Relaxed point defects in InSnS2Cl (Pnma)

Each is one defect in a periodic cell, named by the atoms that it adds and removes. Nearby atoms may have rearranged, and its site needn't be the most stable one. Unless it was free, the lattice is the bulk crystal's, which may come from another functional.

Cl in place of one Sn atom (Cl13In12S24Sn11, charge -4, atomic moments summing to 0.7 μB), relaxed in r2SCAN+rVV10:
60
Lattice="8.9585 3.8782 0 0 11.6345 0 0 -3.8782 13.9436" pbc="T T T"
S 5.929 8.75 0.12
S 5.755 12.468 0.095
In 1.147 8.753 0.748
In 1.322 4.904 0.756
In 0.989 0.93 1.042
S 8.724 10.676 1.546
S 8.529 14.481 1.523
S 8.766 6.929 1.636
Sn 5.573 2.949 1.665
Sn 4.765 10.679 1.837
Sn 4.686 6.765 1.914
Cl 2.722 0.974 2.794
Cl 2.782 4.931 2.863
Cl 2.607 8.675 2.913
Cl 7.331 4.916 4.018
Cl 7.219 8.625 3.989
Cl 7.294 12.591 4.102
Sn 0.236 2.935 5.136
Sn 0.497 6.801 5.119
Sn 0.409 -1.102 5.17
S 4.411 6.724 5.32
S 4.379 2.871 5.357
S 4.345 10.699 5.356
In 5.8 8.716 6.134
In 5.88 4.791 6.198
In 5.855 0.95 6.292
S 1.48 0.951 6.78
S 1.475 8.651 6.772
S 1.479 4.925 6.867
S 7.517 10.545 6.867
S 7.554 2.918 7.018
S 7.533 6.739 7.069
In 3.29 6.762 7.633
In 3.285 2.915 7.671
In 3.242 10.607 7.665
S 4.64 0.947 8.53
S 4.737 4.82 8.509
S 4.7 8.69 8.472
Sn 8.752 4.754 8.789
Sn 8.67 9.314 8.963
Cl 1.754 -0.955 9.74
Cl 1.737 2.856 9.701
Cl 2.056 6.583 9.908
Cl 8.04 11.739 9.887
Cl 6.328 2.983 11.098
Cl 6.102 6.763 11.109
Cl 5.392 10.489 11.155
Sn 4.063 0.988 12.099
Sn 4.233 4.871 12.066
Sn 3.575 8.821 12.202
S 0.23 1.057 12.347
S 0.224 4.763 12.265
S 0.608 -2.655 12.544
In 7.899 10.873 12.463
In 7.789 3.012 13.188
In 7.641 6.831 13.16
S 3.219 -0.776 13.921
S 6.014 1.128 13.94
S 2.995 2.98 13.892
S 2.936 6.635 13.924

Cl in place of one In atom (Cl13In11S24Sn12, charge +2), relaxed in r2SCAN+rVV10:
60
Lattice="8.9585 3.8782 0 0 11.6345 0 0 -3.8782 13.9436" pbc="T T T"
S 5.877 8.791 0.132
S 5.828 12.594 0.114
In 1.468 4.99 0.238
Cl 1.188 1.359 0.29
S 6.337 4.995 0.527
In 1.163 8.815 0.862
S 0.262 2.94 1.418
S 0.036 6.612 1.518
S 8.71 14.417 1.837
Sn 4.646 10.835 1.87
Sn 4.728 6.909 2.285
Cl 3.063 4.754 2.63
Cl 2.962 1.172 2.702
Sn 4.988 2.843 2.831
Cl 2.745 8.617 2.896
Cl 7.228 8.649 4.049
Cl 7.236 4.818 4.13
Cl 7.23 12.492 4.154
Sn 0.197 -1.034 4.96
Sn 0.297 6.672 5.094
Sn 0.339 2.885 5.169
S 4.294 10.623 5.33
S 4.361 2.87 5.379
S 4.308 6.705 5.36
In 5.718 8.681 6.175
In 5.738 0.856 6.293
In 5.769 4.835 6.306
S 1.426 0.977 6.829
S 1.415 8.63 6.792
S 1.417 4.77 6.901
S 7.502 2.824 7.043
S 7.493 6.766 7.065
S 7.507 10.565 7.059
In 3.181 10.604 7.629
In 3.201 6.752 7.727
In 3.146 2.839 7.825
S 4.616 8.701 8.529
S 4.583 0.894 8.564
S 4.605 4.781 8.572
Sn 8.66 12.561 8.742
Sn 8.65 4.797 8.826
Sn 8.622 8.684 8.896
Cl 1.568 -1.036 9.66
Cl 1.644 6.736 9.797
Cl 1.595 2.845 9.863
Cl 6.15 6.816 11.061
Cl 5.949 2.589 11.153
Cl 6.206 10.869 11.337
Sn 4.303 8.771 11.921
Sn 4.035 5.052 12.104
S 8.88 4.895 12.152
S 0.145 4.852 12.435
S 0.178 -2.859 12.463
Sn 4.711 1.125 12.715
S 3.044 -0.501 12.811
In 7.543 3.163 13.308
In 7.586 6.849 13.276
In 7.709 10.559 13.53
S 3.282 2.903 13.745
S 2.965 6.719 13.831

Cl in place of one In atom (Cl13In11S24Sn12, charge -2), relaxed in r2SCAN+rVV10:
60
Lattice="8.9585 3.8782 0 0 11.6345 0 0 -3.8782 13.9436" pbc="T T T"
S 5.731 12.368 0.002
In 1.369 4.94 0.658
In 1.039 8.703 0.86
S 8.611 7.076 1.535
S 8.647 10.552 1.504
S 8.329 14.347 1.472
Sn 5.4 2.731 1.717
Sn 4.829 6.765 1.74
Sn 4.858 10.551 1.772
Cl 0.928 1.69 1.937
Cl 3.617 0.881 2.783
Cl 2.809 4.901 2.769
Cl 2.494 8.705 2.909
Cl 7.252 4.912 4.142
Cl 7.259 8.716 4.196
Cl 7.22 12.57 4.19
Sn 0.27 2.924 5.142
Sn 0.294 -1.014 5.212
Sn 0.266 6.803 5.179
S 4.272 2.88 5.398
S 4.331 6.786 5.381
S 4.288 10.633 5.384
In 5.71 4.805 6.218
In 5.7 0.937 6.28
In 5.724 8.746 6.277
S 1.394 0.974 6.843
S 1.41 4.866 6.868
S 1.37 8.732 6.922
S 7.462 2.931 7.111
S 7.496 6.797 7.108
S 7.457 10.622 7.116
In 3.231 2.907 7.73
In 3.213 6.809 7.676
In 3.174 10.608 7.666
S 4.623 4.867 8.547
S 4.566 0.915 8.575
S 4.598 8.723 8.607
Sn 8.552 4.869 8.825
Sn 8.602 8.737 8.829
Sn 8.649 12.65 9.409
Cl 1.658 2.918 9.74
Cl 1.612 -0.94 9.776
Cl 1.689 6.741 9.8
Cl 6.627 2.833 10.657
Cl 6.192 6.722 10.991
Cl 6.295 10.677 11.187
Sn 4.238 0.953 12.129
Sn 4.071 4.873 12.076
S 0.419 -2.839 12.178
S 0.296 1.02 12.268
S 0.244 4.763 12.316
Sn 3.513 8.694 12.333
In 7.836 2.909 12.936
In 8.048 10.771 13.015
In 7.653 6.762 13.063
S 3.204 -0.783 13.819
S 3.043 2.944 13.807
S 6.019 4.668 13.774
S 6.08 1.15 13.939
S 2.954 6.544 13.858

Cl in place of one In atom (Cl13In11S24Sn12, charge -4), loosely relaxed in r2SCAN+rVV10:
60
Lattice="8.9585 3.8782 0 0 11.6345 0 0 -3.8782 13.9436" pbc="T T T"
S 5.619 12.372 0.124
Cl 1.698 0.922 0.754
In 1.055 8.788 0.842
In 1.332 4.864 0.911
S 8.264 14.381 1.454
S 8.676 10.657 1.554
Sn 4.979 6.808 1.688
S 8.622 7.054 1.696
Sn 5.386 2.738 1.822
Sn 4.778 10.528 1.84
Cl 3.738 0.929 3.024
Cl 2.674 4.95 3.043
Cl 2.407 8.826 2.992
Cl 7.101 4.986 3.944
Cl 7.128 8.726 4.108
Cl 7.263 12.607 4.2
Sn 8.939 6.826 4.296
Sn 0.444 -0.962 5.218
Sn 0.377 6.84 5.181
S 4.372 2.953 5.419
S 4.34 6.835 5.42
S 4.328 10.614 5.472
In 5.739 0.955 6.27
In 5.775 4.905 6.293
In 5.747 8.716 6.413
S 1.493 4.916 6.838
S 1.35 8.751 6.756
S 1.532 0.941 6.879
S 7.506 3.042 7.034
S 7.571 6.792 6.954
S 7.475 10.574 7.076
In 3.249 2.943 7.688
In 3.153 6.79 7.691
In 3.164 10.683 7.746
S 4.663 0.976 8.592
S 4.629 4.893 8.591
Sn 8.607 4.926 8.707
S 4.491 8.722 8.679
Sn 8.699 8.774 8.747
Sn 8.177 1.061 9.634
Cl 1.485 -1.027 9.764
Cl 1.741 2.922 9.756
Cl 1.611 6.735 9.797
Cl 6.731 2.966 10.662
Cl 6.23 10.668 11.129
Cl 6.091 6.69 11.155
S 0.18 -2.935 12.021
Sn 4.189 4.695 12.014
Sn 4.113 1.157 12.2
S 0.152 4.719 12.295
S 0.361 0.963 12.414
Sn 3.172 8.741 12.691
In 7.881 10.663 13.002
In 7.675 6.696 13.149
In 7.959 2.865 13.206
S 6.058 4.618 13.799
S 3.077 6.207 13.763
S 3.328 -0.51 13.927
S 6.101 1.205 13.902
S 3.024 2.903 13.91

Cl in place of one In atom (Cl13In11S24Sn12, charge +1, atomic moments summing to 0.7 μB), loosely relaxed in r2SCAN+rVV10:
60
Lattice="8.9585 3.8782 0 0 11.6345 0 0 -3.8782 13.9436" pbc="T T T"
S 5.95 8.721 0.126
S 5.851 12.584 0.163
In 1.443 4.948 0.405
S 6.26 4.935 0.608
In 1.208 8.879 0.847
S 0.04 6.727 1.546
S 0.12 3.137 1.614
S 8.757 14.489 1.807
Sn 4.703 10.769 1.909
Sn 4.767 6.913 2.159
Cl 2.984 1.153 2.539
Sn 4.966 2.815 2.741
Cl 3.084 4.76 2.682
Cl 2.764 8.632 2.91
Cl 7.23 4.843 4.121
Cl 7.233 8.676 4.098
Cl 7.231 12.51 4.134
Sn 0.194 -1.018 4.926
Sn 0.298 2.891 5.137
Sn 0.296 6.692 5.077
S 4.287 10.638 5.343
S 4.341 2.859 5.365
S 4.291 6.71 5.378
In 5.695 8.682 6.204
In 5.737 0.878 6.282
In 5.75 4.829 6.292
S 1.404 0.964 6.826
S 1.405 8.656 6.78
S 1.407 4.8 6.88
S 7.495 2.849 7.024
S 7.503 10.583 7.049
S 7.489 6.762 7.078
In 3.157 10.616 7.641
In 3.194 6.758 7.725
In 3.122 2.845 7.77
S 4.565 0.916 8.543
S 4.601 8.714 8.542
S 4.589 4.765 8.554
Sn 8.648 12.57 8.737
Sn 8.654 4.807 8.841
Sn 8.627 8.694 8.885
Cl 1.565 -1.03 9.688
Cl 1.582 2.862 9.83
Cl 1.633 6.754 9.787
Cl 6.164 6.81 11.096
Cl 5.933 2.531 11.2
Cl 6.138 10.804 11.351
Sn 4.243 8.76 12.038
Sn 4.147 4.961 12.095
S 0.004 1.045 12.21
S 8.899 1.033 12.33
S 0.149 4.898 12.419
Sn 4.7 1.123 12.751
S 3.057 -0.519 12.901
In 7.653 6.858 13.264
In 7.679 3.126 13.422
In 7.691 10.57 13.529
Cl 1.287 -2.675 13.835
S 3.257 2.885 13.779
S 3.116 6.556 13.842

Cl in place of one In atom (Cl13In11S24Sn12, charge -1, atomic moments summing to 0.7 μB), relaxed in r2SCAN+rVV10:
60
Lattice="8.9585 3.8782 0 0 11.6345 0 0 -3.8782 13.9436" pbc="T T T"
S 5.823 12.517 0.069
In 1.379 4.927 0.656
In 1.3 8.664 0.698
S 8.559 7.036 1.535
S 8.756 10.635 1.526
S 8.498 14.237 1.534
Sn 5.002 2.82 1.791
Sn 4.841 6.768 1.766
Sn 4.969 10.631 1.801
Cl 0.707 1.501 1.852
Cl 3.499 0.892 2.793
Cl 2.76 4.848 2.804
Cl 2.722 8.654 2.811
Cl 7.234 4.871 4.172
Cl 7.248 8.753 4.204
Cl 7.188 12.582 4.187
Sn 0.242 -0.974 5.202
Sn 0.276 2.93 5.167
Sn 0.226 6.801 5.156
S 4.254 2.899 5.413
S 4.295 6.794 5.373
S 4.263 10.634 5.402
In 5.681 4.833 6.233
In 5.668 0.947 6.269
In 5.697 8.736 6.277
S 1.373 0.978 6.851
S 1.379 4.864 6.861
S 1.372 8.745 6.913
S 7.449 2.917 7.127
S 7.472 6.792 7.103
S 7.456 10.655 7.13
In 3.209 2.924 7.742
In 3.199 6.813 7.682
In 3.187 10.633 7.708
S 4.571 0.951 8.583
S 4.602 4.88 8.564
S 4.596 8.719 8.61
Sn 8.566 4.86 8.841
Sn 8.586 8.717 8.839
Sn 8.667 12.606 9.097
Cl 1.611 -0.936 9.773
Cl 1.631 2.925 9.751
Cl 1.643 6.753 9.769
Cl 6.462 2.89 10.781
Cl 6.178 6.747 11.063
Cl 6.273 10.642 11.128
Sn 4.271 4.867 12.027
Sn 4.337 0.891 12.072
S 0.42 -2.873 12.203
S 0.288 1.033 12.284
S 0.209 4.815 12.299
Sn 3.549 8.686 12.33
In 7.866 2.876 12.908
In 7.958 10.801 13.038
In 7.689 6.789 13.114
S 3.15 -0.811 13.846
S 3.112 2.89 13.777
S 3.106 6.562 13.84
S 6.14 1.067 13.922
S 6.075 4.691 13.881

Cl in place of one In atom (Cl13In11S24Sn12, charge -3, atomic moments summing to 0.7 μB), relaxed in r2SCAN+rVV10:
60
Lattice="8.9585 3.8782 0 0 11.6345 0 0 -3.8782 13.9436" pbc="T T T"
S 6.123 5.113 0.008
S 5.662 12.385 0.062
In 1.382 4.896 0.74
Cl 1.531 1.067 0.85
In 1.06 8.713 0.863
S 8.674 10.571 1.543
S 8.295 14.337 1.5
S 8.842 6.926 1.582
Sn 5.482 2.741 1.799
Sn 4.762 6.783 1.835
Sn 4.881 10.585 1.84
Cl 3.763 0.966 2.947
Cl 2.846 4.981 2.886
Cl 2.44 8.712 3.007
Cl 7.221 4.933 4.098
Cl 7.263 8.613 4.121
Cl 7.254 12.581 4.202
Sn 0.204 2.905 5.012
Sn 0.321 6.819 5.132
Sn 0.338 -1.015 5.207
S 4.304 2.908 5.426
S 4.341 6.797 5.389
S 4.298 10.623 5.4
In 5.706 0.936 6.276
In 5.739 4.837 6.254
In 5.738 8.733 6.292
S 1.441 0.966 6.849
S 1.419 4.85 6.821
S 1.35 8.713 6.805
S 7.455 10.572 7.047
S 7.472 2.971 7.091
S 7.515 6.781 7.059
In 3.236 2.918 7.732
In 3.164 6.815 7.665
In 3.145 10.609 7.668
S 4.583 0.917 8.578
S 4.598 4.895 8.56
S 4.547 8.719 8.615
Sn 8.607 4.869 8.821
Sn 8.649 8.781 8.798
Sn 8.248 1.045 9.545
Cl 1.508 -1.005 9.726
Cl 1.68 2.936 9.754
Cl 1.62 6.732 9.753
Cl 6.69 2.945 10.629
Cl 6.126 6.725 11.056
Cl 6.212 10.707 11.142
S 0.17 -2.881 12.001
Sn 4.26 1.173 12.139
Sn 4.169 4.843 12.076
S 0.313 1.02 12.302
S 0.159 4.769 12.326
Sn 3.078 8.794 12.636
In 7.901 10.728 13.044
In 7.894 2.951 13.142
In 7.633 6.739 13.118
S 3.353 -0.501 13.813
S 6.034 4.694 13.844
S 3.023 2.958 13.872
S 3.02 6.347 13.906

S in place of one Cl atom (Cl11In12S25Sn12, charge -1), loosely relaxed in r2SCAN+rVV10:
60
Lattice="8.9585 3.8782 0 0 11.6345 0 0 -3.8782 13.9436" pbc="T T T"
S 5.972 4.931 0.049
S 5.958 8.656 0.055
S 5.885 12.605 0.152
In 1.244 4.852 0.715
In 1.237 8.721 0.718
In 1.238 0.962 0.857
S 8.774 6.823 1.578
S 8.799 10.663 1.609
S 8.772 14.502 1.63
Sn 4.845 6.798 1.784
Sn 4.574 2.818 2.008
Sn 4.582 10.759 1.997
S 2.893 0.971 2.74
Cl 2.741 4.861 2.845
Cl 2.743 8.715 2.844
Cl 7.328 4.848 4.161
Cl 7.324 8.729 4.174
Cl 7.284 12.602 4.16
Sn 0.308 -0.965 5.073
Sn 0.31 2.898 5.056
Sn 0.292 6.787 5.08
S 4.353 2.915 5.364
S 4.342 6.788 5.358
S 4.345 10.649 5.363
In 5.743 0.963 6.243
In 5.755 4.857 6.242
In 5.75 8.717 6.249
S 1.443 0.972 6.837
S 1.443 4.855 6.834
S 1.447 8.735 6.849
S 7.535 2.901 7.081
S 7.542 6.783 7.071
S 7.532 10.663 7.081
In 3.226 2.914 7.682
In 3.228 6.789 7.677
In 3.22 10.663 7.682
S 4.629 0.97 8.551
S 4.637 4.852 8.551
S 4.63 8.73 8.563
Sn 8.667 4.85 8.836
Sn 8.682 8.73 8.833
Sn 8.671 12.607 8.838
Cl 1.653 -0.966 9.771
Cl 1.663 2.92 9.756
Cl 1.67 6.774 9.765
Cl 6.316 2.898 10.966
Cl 6.126 6.789 11.127
Cl 6.155 10.669 11.135
Sn 4.22 0.984 12.088
Sn 4.223 4.83 12.085
Sn 4.135 8.723 12.165
S 0.158 1.013 12.327
S 0.232 -2.938 12.426
S 0.096 4.846 12.354
In 7.717 2.909 13.142
In 7.645 6.787 13.252
In 7.664 10.678 13.261
S 3.067 -0.877 13.781
S 3.036 2.91 13.838
S 3.063 6.693 13.783

S in place of one Sn atom (Cl12In12S25Sn11, charge +2), relaxed in r2SCAN+rVV10:
60
Lattice="8.9585 3.8782 0 0 11.6345 0 0 -3.8782 13.9436" pbc="T T T"
S 5.845 4.851 0.186
S 5.872 8.75 0.158
S 5.862 12.585 0.164
In 1.233 1.009 0.734
In 1.248 4.808 0.737
In 1.278 8.719 0.732
S 8.748 6.793 1.634
S 8.818 10.651 1.648
S 8.793 14.547 1.639
Sn 4.714 2.902 1.904
Sn 4.753 6.779 1.866
Sn 4.72 10.681 1.89
Cl 2.713 0.962 2.913
Cl 2.767 4.835 2.863
Cl 2.609 8.764 2.989
Cl 7.453 12.599 4.111
Cl 7.286 4.726 4.186
Cl 7.287 8.876 4.247
Sn 0.331 -0.908 4.313
Sn 0.351 6.709 4.474
Sn 0.34 2.892 5.275
S 4.483 2.92 5.398
S 4.136 6.776 5.36
S 4.481 10.645 5.457
In 5.65 4.989 6.228
In 5.77 0.989 6.337
In 5.641 8.543 6.257
S 1.587 8.721 6.602
S 1.491 1.018 6.919
S 1.433 4.82 6.932
S 7.416 6.755 7.069
S 7.797 2.615 7.15
S 7.787 11.007 7.162
In 3.185 2.904 7.695
In 3.213 6.709 7.823
In 3.287 10.741 7.774
S 8.889 12.633 7.824
S 4.663 1.031 8.632
S 4.676 4.784 8.584
S 4.612 8.721 8.586
Sn 8.886 4.765 9.049
Sn 8.861 8.792 9.077
Cl 1.694 -0.968 9.793
Cl 1.654 6.776 9.833
Cl 1.665 2.935 9.924
Cl 6.083 6.789 11.14
Cl 6.076 2.902 11.208
Cl 6.025 10.668 11.169
Sn 4.163 0.978 12.068
Sn 4.18 4.847 12.077
Sn 4.135 8.711 12.088
S 0.079 -2.937 12.389
S 0.095 0.987 12.383
S 0.06 4.856 12.422
In 7.605 6.774 13.228
In 7.593 10.68 13.207
In 7.665 2.905 13.254
S 2.996 -0.986 13.863
S 2.995 2.925 13.878
S 2.975 6.781 13.887

S in place of one Sn atom (Cl12In12S25Sn11, charge +1, atomic moments summing to 0.7 μB), loosely relaxed in r2SCAN+rVV10:
60
Lattice="8.9585 3.8782 0 0 11.6345 0 0 -3.8782 13.9436" pbc="T T T"
S 5.917 8.732 0.145
S 5.898 4.854 0.18
S 5.886 12.574 0.163
In 1.298 4.809 0.712
In 1.242 0.975 0.76
In 1.291 8.751 0.754
S 8.808 6.807 1.629
S 8.836 10.651 1.626
S 8.796 14.539 1.626
Sn 4.75 2.891 1.917
Sn 4.752 6.782 1.892
Sn 4.745 10.668 1.874
Cl 2.806 4.847 2.841
Cl 2.794 0.95 2.859
Cl 2.717 8.714 2.935
Cl 7.271 4.931 4.082
Cl 7.319 12.606 4.081
Cl 7.208 8.86 4.175
Sn 0.173 6.802 4.354
Sn 0.184 -0.763 4.925
Sn 0.32 3.035 5.259
S 4.301 2.903 5.372
S 4.217 6.691 5.416
S 4.471 10.644 5.505
In 5.762 4.837 6.239
In 5.744 1.079 6.345
In 5.628 8.531 6.288
S 1.496 8.721 6.56
S 1.409 1.012 6.844
S 7.482 3.006 6.959
S 1.454 4.884 6.991
S 7.466 6.887 7.117
S 7.699 10.968 7.088
In 3.172 2.967 7.712
In 3.284 6.636 7.849
In 3.252 10.749 7.783
S 0.04 8.396 7.915
S 4.59 1.052 8.641
S 4.743 4.764 8.62
S 4.544 8.721 8.603
Sn 8.656 4.654 8.869
Sn 8.901 8.728 9.139
Cl 1.573 -1.003 9.689
Cl 1.625 2.896 9.87
Cl 1.834 6.651 9.96
Cl 6.103 6.79 11.116
Cl 6.148 2.876 11.189
Cl 6.091 10.666 11.192
Sn 4.221 0.968 12.087
Sn 4.203 4.83 12.077
Sn 4.159 8.719 12.097
S 0.148 -2.924 12.379
S 0.128 0.991 12.381
S 0.1 4.819 12.415
In 7.615 6.766 13.204
In 7.713 2.895 13.25
In 7.678 10.681 13.25
S 3.048 -0.991 13.862
S 3.019 2.923 13.873
S 3.02 6.759 13.851

S in place of one In atom (Cl12In11S25Sn12, charge +1), loosely relaxed in r2SCAN+rVV10:
60
Lattice="8.9585 3.8782 0 0 11.6345 0 0 -3.8782 13.9436" pbc="T T T"
S 5.965 8.658 0.177
S 5.864 12.619 0.201
S 0.867 0.949 0.65
In 1.357 4.877 0.627
In 1.365 8.707 0.609
S 8.841 6.486 1.495
S 8.847 14.828 1.535
S 8.865 10.684 1.575
Sn 4.727 6.77 1.9
Sn 4.604 2.901 1.974
Sn 4.681 10.694 2.04
Cl 2.981 0.979 2.844
Cl 2.664 4.817 2.838
Cl 2.769 8.726 2.807
Cl 7.327 8.698 4.113
Cl 7.307 12.638 4.091
Cl 7.297 4.844 4.193
Sn 0.306 6.788 5.084
Sn 0.337 -0.951 5.164
Sn 0.341 2.892 5.166
S 4.33 2.928 5.375
S 4.318 6.785 5.364
S 4.336 10.639 5.362
In 5.729 0.969 6.19
In 5.734 4.862 6.242
In 5.747 8.707 6.228
S 1.456 0.967 6.887
S 1.452 4.857 6.863
S 1.455 8.731 6.864
S 7.526 10.678 7.045
S 7.537 2.881 7.101
S 7.531 6.793 7.092
In 3.249 2.922 7.726
In 3.245 6.797 7.725
In 3.25 10.654 7.727
S 4.655 0.97 8.542
S 4.656 4.861 8.576
S 4.663 8.727 8.573
Sn 8.679 8.744 8.833
Sn 8.634 12.59 8.77
Sn 8.682 4.844 8.869
Cl 1.667 -0.969 9.814
Cl 1.655 2.926 9.798
Cl 1.705 6.766 9.816
Cl 6.345 2.877 10.937
Cl 6.158 10.681 11.068
Cl 6.119 6.8 11.19
Sn 4.208 0.954 11.995
Sn 4.259 4.875 12.081
Sn 4.017 8.711 12.206
S 0.119 0.966 12.369
S 0.062 4.901 12.379
S 0.296 -2.946 12.574
In 7.557 2.969 13.123
In 7.479 10.604 13.209
In 7.636 6.796 13.272
S 3.087 -0.831 13.769
S 3.08 2.894 13.803
S 3.13 6.664 13.826
S 5.983 1.028 13.939

Sn in place of one Cl atom (Cl11In12S24Sn13, charge +1), relaxed in r2SCAN+rVV10:
60
Lattice="8.9585 3.8782 0 0 11.6345 0 0 -3.8782 13.9436" pbc="T T T"
S 6.024 4.861 0.093
S 6.023 8.716 0.069
S 6.033 12.607 0.078
In 1.398 0.977 0.576
In 1.359 4.839 0.738
In 1.364 8.72 0.719
S 0.017 2.864 1.619
S 0.03 10.709 1.612
S 8.903 10.667 1.605
Sn 4.922 10.783 1.839
Sn 4.884 2.72 1.891
Sn 4.82 6.778 1.86
Cl 2.923 4.787 2.799
Cl 2.917 8.784 2.796
Sn 2.892 0.956 3.831
Cl 7.219 4.851 4.122
Cl 7.168 8.758 4.068
Cl 7.159 12.611 4.132
Sn 0.123 6.783 4.978
Sn 0.164 -0.938 5.071
Sn 0.219 2.86 5.113
S 4.192 2.777 5.336
S 4.284 6.78 5.301
S 4.199 10.801 5.327
In 5.718 4.894 6.239
In 5.724 8.672 6.213
In 5.75 0.976 6.378
S 1.35 4.865 6.812
S 1.333 8.747 6.798
S 1.253 0.979 6.891
S 7.391 10.632 7.007
S 7.366 2.945 7.099
S 7.423 6.789 7.127
In 3.108 6.802 7.595
In 3.063 2.9 7.699
In 3.067 10.681 7.676
S 4.507 4.838 8.482
S 4.533 8.762 8.46
S 4.472 0.969 8.594
Sn 8.618 8.744 8.845
Sn 8.514 4.867 8.921
Sn 8.68 12.601 8.879
Cl 1.611 6.822 9.731
Cl 1.546 -0.997 9.769
Cl 1.53 2.935 9.784
Cl 6.215 2.911 11.057
Cl 6.244 6.792 11.087
Cl 6.226 10.665 11.1
Sn 4.277 8.731 12.026
Sn 4.315 0.96 12.077
Sn 4.307 4.84 12.068
S 0.199 -2.897 12.28
S 0.252 0.928 12.356
S 0.225 4.864 12.354
In 7.75 2.9 13.229
In 7.817 6.756 13.194
In 7.791 10.693 13.226
S 3.159 -1.03 13.834
S 3.118 2.907 13.813
S 3.16 6.827 13.816

Sn in place of one Cl atom (Cl11In12S24Sn13, charge +3), loosely relaxed in r2SCAN+rVV10:
60
Lattice="8.9585 3.8782 0 0 11.6345 0 0 -3.8782 13.9436" pbc="T T T"
S 5.914 8.818 0.137
S 5.901 4.738 0.167
In 1.22 0.964 0.518
In 1.303 4.856 0.708
In 1.313 8.725 0.705
S 8.864 6.769 1.586
S 8.848 10.674 1.559
S 8.882 14.566 1.569
Sn 4.836 2.853 1.682
Sn 4.875 10.701 1.682
Sn 4.738 6.775 1.93
Cl 2.888 4.796 2.784
Cl 2.905 8.784 2.776
Cl 7.222 4.843 4.114
Cl 7.211 8.754 4.091
Cl 7.255 12.595 4.166
Sn 2.839 0.951 4.32
Sn 0.06 -1.047 5.017
Sn 0.13 3.017 5.049
Sn 0.243 6.793 5.027
S 4.355 6.794 5.322
S 4.334 2.788 5.366
S 4.332 10.765 5.38
In 5.8 4.931 6.279
In 5.818 8.645 6.29
In 5.86 0.96 6.454
S 1.472 0.993 6.704
S 1.417 4.836 6.84
S 1.394 8.764 6.811
S 7.455 2.963 7.093
S 7.528 6.779 7.115
S 7.493 10.615 7.052
In 3.152 6.791 7.597
In 3.173 2.929 7.713
In 3.176 10.66 7.718
S 4.588 4.858 8.516
S 4.584 8.726 8.51
S 4.546 0.981 8.632
Sn 8.706 8.755 8.92
Sn 8.732 12.584 8.893
Sn 8.669 4.854 8.955
Cl 1.646 6.82 9.748
Cl 1.609 -0.957 9.772
Cl 1.61 2.868 9.781
Cl 6.207 6.758 11.04
Cl 6.163 10.671 11.049
Cl 6.065 2.906 11.221
Sn 4.295 8.711 11.89
Sn 4.193 0.948 12.066
Sn 4.171 4.857 12.07
S 0.049 -2.884 12.228
S 0.159 0.946 12.299
S 0.226 4.859 12.294
In 7.779 6.8 13.14
In 7.732 10.638 13.147
In 7.716 2.938 13.225
S 3.005 -1.071 13.794
S 3.083 2.903 13.813
S 3.036 6.867 13.794
S 5.991 8.726 13.917

Sn in place of one Cl atom (Cl11In12S24Sn13, charge +5), loosely relaxed in r2SCAN+rVV10:
60
Lattice="8.9585 3.8782 0 0 11.6345 0 0 -3.8782 13.9436" pbc="T T T"
S 5.879 12.572 0.074
S 5.9 4.765 0.19
S 5.782 8.902 0.183
In 1.235 1.095 0.422
In 1.233 8.646 0.58
In 1.266 4.868 0.738
Sn 4.52 10.827 1.196
S 8.78 6.783 1.564
S 8.799 10.681 1.586
S 0.13 10.754 1.568
Sn 4.772 2.983 1.875
Sn 4.797 6.765 1.901
Cl 2.898 4.841 2.811
Cl 2.635 8.565 2.992
Sn 2.637 10.994 3.644
Cl 7.337 8.676 4.143
Cl 7.589 12.899 4.247
Cl 7.51 4.687 4.275
Sn 0.246 6.764 5.016
Sn 0.322 2.977 5.129
S 4.385 2.871 5.384
S 4.377 6.809 5.382
S 4.401 10.66 5.388
Sn 0.136 -0.908 5.557
In 5.749 4.877 6.262
In 5.885 8.624 6.312
In 5.807 1.021 6.354
S 1.409 8.839 6.777
S 1.395 0.923 6.911
S 1.454 4.89 6.867
S 7.452 10.694 7.008
S 7.581 6.761 7.129
S 7.419 2.946 7.356
In 3.249 2.984 7.708
In 3.266 6.745 7.695
In 3.178 10.697 7.783
S 4.554 0.996 8.616
S 4.664 4.861 8.619
S 4.58 8.755 8.557
Sn 8.724 8.739 8.897
Sn 8.735 12.567 8.927
Sn 8.703 4.911 9.076
Cl 1.656 2.945 9.803
Cl 1.728 6.831 9.779
Cl 1.61 -0.985 9.856
Cl 6.077 6.777 11.074
Cl 6.127 10.704 11.121
Cl 6.069 2.884 11.243
Sn 4.29 8.751 11.721
Sn 4.163 4.833 11.869
Sn 4.168 0.951 12.05
S 0.03 -2.856 12.163
S 0.093 1.003 12.327
S 0.014 4.869 12.274
In 7.73 2.937 13.194
In 7.66 6.787 13.223
In 7.739 10.742 13.189
S 2.833 6.812 13.379
S 3.016 -1.04 13.881
S 3.037 2.929 13.854
